Relaxed structures from a DFT study of an interstitial O2 molecule in amorphous In-Ga-Zn oxide (In:Ga:Zn = 4:1:1)

They can include metastable forms and reference structures, such as a clean host or a free molecule. Learned potentials proposed many of the starting structures, and made any amorphous part.

A periodic cell (Ga12In48O104Zn12, charge -2), relaxed in HSE06:
176
Lattice="13.239 0 0 0 13.239 0 0 0 13.239" pbc="T T T"
O 6.989 5.515 0.209
O 6.752 0.787 0.358
O 10.865 10.857 0.355
O 11.069 5.037 0.496
O 9.062 7.445 0.513
O 5.926 8.065 0.599
O 3.802 10.017 0.589
O 1.647 1.974 0.711
O 3.674 13.102 0.741
In 0.692 3.896 0.787
Zn 8.383 1.972 0.935
O 11.81 8.28 0.899
O 6.971 11.187 0.885
In 3.839 7.911 1.022
In 5.301 4.561 1.102
Ga 11.819 6.524 1.148
O 0.394 5.986 1.153
O 9.093 13.067 1.209
In 4.914 11.569 1.279
In 13.044 0.912 1.427
In 0.056 9.577 1.54
O 6.314 0.364 1.657
O 6.821 3.042 1.789
O 3.654 5.831 1.849
In 7.428 7.079 1.817
O 4.239 2.832 2.002
In 2.858 1.032 2.228
O 12.567 2.856 2.184
O 8.95 5.283 2.172
In 10.658 11.707 2.188
Ga 7.709 12.289 2.301
O 1.493 8.377 2.382
In 10.734 4.144 2.454
O 1.19 13.006 2.47
O 11.636 0.142 2.757
Ga 5.731 1.84 2.78
O 9.387 2.505 2.757
O 6.189 5.62 2.887
O 11.634 6.091 3.016
O 12.353 10.671 3.007
O 4.131 8.257 3.084
O 8.954 11.127 3.095
Zn 3.036 3.804 3.167
O 1.226 4.505 3.231
In 0.839 6.527 3.235
O 5.025 11.036 3.254
In 7.704 4.136 3.359
O 7.381 8.473 3.407
O 4.459 0.622 3.605
In 4.408 6.266 3.874
O 7.098 13.033 3.989
In 10.76 1.526 4.057
O 2.233 2.108 4.071
In 2.467 8.976 4.194
In 0.212 12.426 4.178
In 0.187 3.037 4.27
In 5.574 9.173 4.257
O 6.614 2.476 4.434
O 11.219 3.619 4.547
Ga 11.207 7.129 4.469
O 12.96 7.742 4.57
In 8.521 9.761 4.558
Ga 5.61 12.105 4.618
O 4.009 4.38 4.727
O 10.415 8.792 4.675
O 2.364 6.874 4.804
O 1.198 10.462 4.818
O 12.723 1.182 4.92
In 12.421 9.724 5.024
Ga 3.321 0.813 5.103
O 8.206 5.148 5.105
O 9.725 0.386 5.378
O 5.386 7.315 5.428
O 6.65 10.63 5.354
In 7.806 1.068 5.576
Zn 5.414 3.391 5.633
O 3.808 9.716 5.615
O 1.803 13.053 5.58
O 12.136 11.675 5.679
O 4.376 12.599 5.919
Zn 2.792 3.543 6.165
In 9.869 4.57 6.181
O 10.732 6.533 6.151
Zn 2.582 11.211 6.245
O 4.069 2.016 6.374
O 0.857 3.132 6.384
In 6.985 6.273 6.411
O 9.163 10.572 6.441
Ga 2.142 6.476 6.621
O 7.92 8.115 6.705
In 10.451 12.195 6.732
In 0.529 0.976 6.805
O 8.72 2.684 6.762
O 0.413 5.885 6.969
Zn 4.552 8.44 7.007
O 6.02 4.39 7.123
In 9.882 8.63 7.064
O 12.036 8.992 7.077
O 6.93 13.127 7.105
Zn 7.221 10.977 7.217
O 3.04 5.043 7.296
Zn 12.283 7.088 7.362
O 11.377 3.833 7.487
Ga 13.178 4.22 7.611
O 2.709 7.908 7.596
In 4.941 0.545 7.654
O 11.989 0.713 7.792
O 1.508 11.244 7.907
In 10.358 2.101 8.022
O 8.664 5.3 7.962
O 5.721 6.937 8.104
O 5.681 9.747 8.133
O 9.597 0.144 8.342
O 1.921 1.054 8.328
In 7.455 3.573 8.463
In 13.012 10.339 8.486
In 4.596 5.238 8.633
O 11.015 11.044 8.557
O 6.213 1.754 8.925
In 7.052 8.323 8.879
O 4.146 12.508 9.014
O 9.149 8.438 9.114
O 7.752 11.212 9.142
In 7.731 0.169 9.214
O 11.521 6.88 9.158
O 0.467 3.935 9.326
Zn 1.902 2.596 9.507
In 1.996 12.541 9.497
O 8.947 2.538 9.578
In 9.717 5.981 9.602
In 2.468 8.043 9.643
In 11.344 12.958 9.582
O 0.471 8.717 9.676
In 4.988 10.801 9.773
O 3.491 3.617 9.946
O 6.145 4.47 9.967
In 9.507 10.332 10.022
O 3.389 6.3 10.107
O 13.104 11.895 10.137
O 3.287 9.745 10.32
Zn 5.205 2.712 10.429
Ga 12.264 7.921 10.494
O 11.342 1.607 10.588
O 10.786 4.444 10.598
O 6.377 8.09 10.882
O 1.313 1.416 10.982
In 12.789 4.678 11.041
Ga 9.966 2.862 11.102
O 8.496 5.939 11.21
O 11.206 9.263 11.188
O 10.338 11.999 11.162
O 7.699 0.113 11.256
Ga 3.192 4.893 11.298
In 6.391 6.049 11.505
O 2.474 12.147 11.456
O 4.593 1.342 11.561
Ga 12.866 1.553 11.665
O 12.804 6.66 11.684
O 5.606 11.213 11.685
Zn 5.876 13.233 11.947
O 8.537 10.079 12.011
In 12.261 11.381 12.056
O 1.599 4.825 12.191
In 2.541 10.214 12.236
In 2.788 0.765 12.332
O 4.672 4.978 12.347
O 12.684 3.167 12.485
In 6.553 9.514 12.523
O 2.542 8.01 12.587
In 8.701 12.152 12.605
O 9.168 3.057 12.726
O 12.575 0.145 12.827
Zn 1.207 6.747 12.755
In 10.117 8.984 13.021
O 0.575 10.378 12.991
In 9.055 5.234 13.139
